Relaxed crystal structures

LiCu2VSe4 (P-42m), relaxed in r2SCAN+rVV10:
{"group": "P-42m", "cell": {"a": 5.505, "c": 6.075}, "sites": [["V", "1a", 0, 0, 0], ["Li", "1c", 0, 0, 0.5], ["Cu", "2e", 0.5, 0, 0], ["Se", "4n", 0.2421, 0.2421, 0.2255]]}

LiVSe2 (P63/mmc), relaxed in r2SCAN+rVV10:
{"group": "P6_3/mmc", "cell": {"a": 3.499, "c": 13.244}, "sites": [["Li", "2a", 0, 0, 0], ["V", "2b", 0, 0, 0.25], ["Se", "4f", "1/3", "2/3", 0.1322]]}

LiVSe2 (P63/mmc), no spin, relaxed in r2SCAN+rVV10:
{"group": "P6_3/mmc", "cell": {"a": 3.408, "c": 13.261}, "sites": [["Li", "2a", 0, 0, 0], ["V", "2b", 0, 0, 0.25], ["Se", "4f", "1/3", "2/3", 0.1333]]}
